Relaxed structures: Fm-3m Li3Sb(111) on Pn-3m SiC2N4(111)

4 cells of Li3Sb(111) on 1 of SiC2N4(111), with [01-1] along [10-1]; the film is strained by +1.7% and +1.7% in the plane and +0.2% along its normal. The learned potential PET-MAD placed the film on the substrate, for up to three pairs of terminations. DFT then relaxed up to 6 Å on each side of the interface, with the rest of the substrate held and the rest of the film rigid, and the same atoms of each slab alone.

The interface (20 C, 72 Li, 40 N, 24 Sb and 10 Si atoms), relaxed in r2SCAN+rVV10:
166
Lattice="9.3895 0 0 -4.6948 8.1316 0 0 0 53.76" pbc="T T F"
N 8.793 0.703 6.988
C 9.077 0.356 8.083
N -1.151 3.871 8.224
N 6.001 3.001 8.305
C 7.084 3.463 8.288
N 1.425 5.08 8.439
N 3.278 3.529 8.506
C 2.34 4.25 8.486
Si -0.212 5.194 8.46
N -0.926 6.671 8.461
N 4.189 0.91 8.617
C -0.659 7.87 8.561
Si 4.546 2.525 9.056
N -4.589 8.114 9.222
N 4.724 2.707 10.673
Si 0.005 -0.001 10.856
N -0.004 1.574 11.493
N -3.327 7.349 11.499
N 3.327 7.348 11.488
C 0 2.711 11.871
C 4.695 2.711 11.871
C -2.347 6.776 11.871
C 2.347 6.776 11.871
N 0 3.844 12.271
N -1.366 6.21 12.271
N 1.366 6.21 12.271
Si 0 5.421 12.829
N 4.695 2.711 13.072
N 0 5.421 14.502
Si 4.695 2.711 14.745
N 3.329 1.922 15.303
N 6.061 1.922 15.303
N 4.695 4.288 15.303
C 2.347 1.355 15.704
C 7.042 1.355 15.704
C 0 5.421 15.704
C 4.695 5.421 15.704
N 1.366 0.789 16.105
N 8.024 0.789 16.105
N 4.695 6.554 16.105
Si 0 0 16.662
N 0 5.421 16.906
N 0 0 18.335
Si 0 5.421 18.579
N -1.366 4.632 19.136
N 1.366 4.632 19.136
N 0 6.998 19.136
C 0 0 19.537
C 4.695 0 19.537
C -2.347 4.066 19.537
C 2.347 4.066 19.537
N 4.689 1.132 19.933
N 3.328 3.497 19.926
N 6.052 3.508 19.915
Si 4.699 2.717 20.495
N 9.364 0.005 20.745
N 4.748 2.764 22.176
Si 4.54 7.665 22.344
N 3.18 6.697 22.621
N -3.466 6.803 22.805
N -0.35 3.37 22.873
C 4.371 1.96 23.029
C -0.315 2.176 23.03
C 2.263 6.075 23.092
C -2.392 6.368 23.117
N -0.298 0.974 23.28
N -1.299 5.97 23.483
N 1.373 5.421 23.6
N 4.059 1.242 23.944
Si -0.178 4.727 23.954
Li -0.644 7.703 24.925
Li 2.709 2.006 25.17
Li 5.528 1.96 25.167
Li -0.501 0.944 25.522
Li 2.058 5.412 25.684
Li -2.988 5.372 25.771
Sb -0.45 3.961 26.328
Sb 4.203 3.932 26.689
Sb 1.836 8.024 26.702
Sb -2.868 8.004 26.754
Li 4.182 6.637 27.305
Li 1.802 2.644 27.644
Li 6.59 2.637 27.608
Li -0.496 6.599 27.598
Li 4.185 1.219 27.833
Li -0.5 0.867 28.552
Li -3.113 5.528 28.645
Li 2.074 5.503 28.6
Li 6.416 0 29.485
Li 4.196 3.84 29.476
Li -0.487 4.006 29.541
Li -2.725 8.13 29.51
Sb 1.809 2.662 30.439
Sb 6.603 2.666 30.421
Sb -0.492 6.656 30.438
Sb 4.189 6.689 30.401
Li -0.488 1.274 31.356
Li 4.207 1.274 31.356
Li -2.835 5.34 31.356
Li 1.859 5.34 31.356
Li -0.488 3.985 32.3
Li 4.207 3.985 32.3
Li -2.835 8.051 32.3
Li 1.859 8.051 32.3
Li 1.859 2.63 33.243
Li 6.554 2.63 33.243
Li -0.488 6.695 33.243
Li 4.207 6.695 33.243
Sb -0.488 1.274 34.187
Sb 4.207 1.274 34.187
Sb -2.835 5.34 34.187
Sb 1.859 5.34 34.187
Li -0.488 3.985 35.13
Li 4.207 3.985 35.13
Li -2.835 8.051 35.13
Li 1.859 8.051 35.13
Li 1.859 2.63 36.074
Li 6.554 2.63 36.074
Li -0.488 6.695 36.074
Li 4.207 6.695 36.074
Li -0.488 1.274 37.017
Li 4.207 1.274 37.017
Li -2.835 5.34 37.017
Li 1.859 5.34 37.017
Sb -0.488 3.985 37.96
Sb 4.207 3.985 37.96
Sb -2.835 8.051 37.96
Sb 1.859 8.051 37.96
Li 1.859 2.63 38.904
Li 6.554 2.63 38.904
Li -0.488 6.695 38.904
Li 4.207 6.695 38.904
Li -0.488 1.274 39.847
Li 4.207 1.274 39.847
Li -2.835 5.34 39.847
Li 1.859 5.34 39.847
Li -0.488 3.985 40.791
Li 4.207 3.985 40.791
Li -2.835 8.051 40.791
Li 1.859 8.051 40.791
Sb 1.859 2.63 41.734
Sb 6.554 2.63 41.734
Sb -0.488 6.695 41.734
Sb 4.207 6.695 41.734
Li 4.173 1.3 42.639
Li -2.869 5.365 42.639
Li -0.455 1.265 42.762
Li 1.892 5.331 42.762
Li 6.413 0.021 43.504
Li -0.629 4.087 43.504
Li 4.361 3.909 43.609
Li -2.681 7.975 43.609
Li 1.859 2.638 44.406
Li 4.207 6.704 44.406
Li 6.623 2.601 44.851
Li -0.419 6.667 44.851
Sb 4.173 1.304 45.448
Sb -2.869 5.37 45.448
Sb -0.384 1.222 45.717
Sb 1.964 5.288 45.717
Li 4.402 3.884 46.305
Li -2.64 7.95 46.305
Li -0.593 4.049 46.383
Li 1.754 8.115 46.383
Li 1.9 2.617 46.854
Li 4.248 6.683 46.854

The strained slab of Fm-3m Li3Sb(111) alone (72 Li and 24 Sb atoms), relaxed in r2SCAN+rVV10:
96
Lattice="9.3895 0 0 -4.6948 8.1316 0 0 0 35.84" pbc="T T F"
Li 2.232 2.408 7.117
Li 6.141 2.428 7.126
Li -0.526 7.155 7.124
Li -0.526 1.212 7.661
Li -2.951 5.401 7.655
Li 1.885 5.393 7.659
Sb -0.536 4 8.181
Sb 4.166 3.971 8.434
Sb -2.85 8.08 8.43
Sb 1.794 8.079 8.437
Li 4.169 6.711 9.083
Li 4.166 1.289 9.197
Li 1.696 2.71 9.593
Li 6.624 2.703 9.602
Li -0.531 6.577 9.6
Li -0.533 1.012 10.527
Li -3.117 5.478 10.523
Li 2.063 5.491 10.518
Li 2.015 0.043 11.288
Li 6.303 0.045 11.294
Li 4.158 3.759 11.293
Li -0.534 3.997 11.262
Sb 4.157 6.704 12.181
Sb 1.762 2.662 12.31
Sb 6.551 2.664 12.312
Sb -0.538 6.65 12.312
Li -0.539 1.277 13.203
Li 4.156 1.277 13.203
Li -2.886 5.343 13.203
Li 1.808 5.343 13.203
Li -0.539 3.988 14.147
Li 4.156 3.988 14.147
Li -2.887 8.054 14.147
Li 1.808 8.054 14.147
Li 1.808 2.633 15.09
Li 6.503 2.633 15.09
Li -0.539 6.698 15.09
Li 4.156 6.698 15.09
Sb -0.539 1.277 16.034
Sb 4.156 1.277 16.034
Sb -2.886 5.343 16.034
Sb 1.808 5.343 16.034
Li -0.539 3.988 16.977
Li 4.156 3.988 16.977
Li -2.887 8.054 16.977
Li 1.808 8.054 16.977
Li 1.808 2.633 17.92
Li 6.503 2.633 17.92
Li -0.539 6.698 17.92
Li 4.156 6.698 17.92
Li -0.539 1.277 18.864
Li 4.156 1.277 18.864
Li -2.886 5.343 18.864
Li 1.808 5.343 18.864
Sb -0.539 3.988 19.807
Sb 4.156 3.988 19.807
Sb -2.887 8.054 19.807
Sb 1.808 8.054 19.807
Li 1.808 2.633 20.751
Li 6.503 2.633 20.751
Li -0.539 6.698 20.751
Li 4.156 6.698 20.751
Li -0.539 1.277 21.694
Li 4.156 1.277 21.694
Li -2.886 5.343 21.694
Li 1.808 5.343 21.694
Li -0.539 3.988 22.638
Li 4.156 3.988 22.638
Li -2.887 8.054 22.638
Li 1.808 8.054 22.638
Sb 1.808 2.633 23.581
Sb 6.503 2.633 23.581
Sb -0.539 6.698 23.581
Sb 4.156 6.698 23.581
Li 4.122 1.302 24.486
Li -2.92 5.368 24.486
Li -0.506 1.268 24.609
Li 1.841 5.334 24.609
Li 6.362 0.024 25.351
Li -0.68 4.09 25.351
Li 4.31 3.912 25.456
Li -2.732 7.978 25.456
Li 1.808 2.641 26.253
Li 4.156 6.707 26.253
Li 6.572 2.604 26.699
Li -0.47 6.67 26.699
Sb 4.122 1.307 27.294
Sb -2.92 5.373 27.294
Sb -0.435 1.225 27.564
Sb 1.912 5.291 27.564
Li 4.351 3.887 28.152
Li -0.644 4.052 28.23
Li -2.691 7.953 28.152
Li 1.703 8.118 28.23
Li 1.849 2.62 28.701
Li 4.197 6.686 28.701
